Relaxed crystal structures

Ba5O4 (I4/m), relaxed in r2SCAN+rVV10:
{"group": "I4/m", "cell": {"a": 8.808, "c": 5.542}, "sites": [["Ba", "2a", 0, 0, 0], ["Ba", "8h", 0.1868, 0.3896, 0], ["O", "8h", 0.0999, 0.701, 0]]}

V5Te4 (C2/m), relaxed in r2SCAN+rVV10:
{"group": "C2/m", "cell": {"a": 13.588, "b": 4.073, "c": 9.545, "beta": 131.74}, "sites": [["V", "2a", 0, 0, 0], ["V", "4i", 0.3205, 0, 0.7183], ["V", "4i", 0.4166, 0, 0.0723], ["Te", "4i", 0.0684, 0, 0.3477], ["Te", "4i", 0.2667, 0, 0.1865]]}

V5Te4 (C2/m), no spin, relaxed in r2SCAN+rVV10:
{"group": "C2/m", "cell": {"a": 13.33, "b": 3.994, "c": 9.332, "beta": 132.54}, "sites": [["V", "2a", 0, 0, 0], ["V", "4i", 0.331, 0, 0.7315], ["V", "4i", 0.4209, 0, 0.0678], ["Te", "4i", 0.07, 0, 0.3527], ["Te", "4i", 0.2704, 0, 0.1935]]}

Nb5Sb4 (I4/m), relaxed in r2SCAN+rVV10:
{"group": "I4/m", "cell": {"a": 10.337, "c": 3.568}, "sites": [["Nb", "2a", 0, 0, 0], ["Nb", "8h", 0.3115, 0.3726, 0], ["Sb", "8h", 0.0533, 0.2927, 0]]}

Mo5As4 (I4/m), relaxed in r2SCAN+rVV10:
{"group": "I4/m", "cell": {"a": 9.592, "c": 3.284}, "sites": [["Mo", "2a", 0, 0, 0], ["Mo", "8h", 0.2989, 0.3795, 0], ["As", "8h", 0.0573, 0.2855, 0]]}

Mo5Sb4 (I4/m), relaxed in r2SCAN+rVV10:
{"group": "I4/m", "cell": {"a": 10.115, "c": 3.44}, "sites": [["Mo", "2a", 0, 0, 0], ["Mo", "8h", 0.3087, 0.3841, 0], ["Sb", "8h", 0.0615, 0.2901, 0]]}
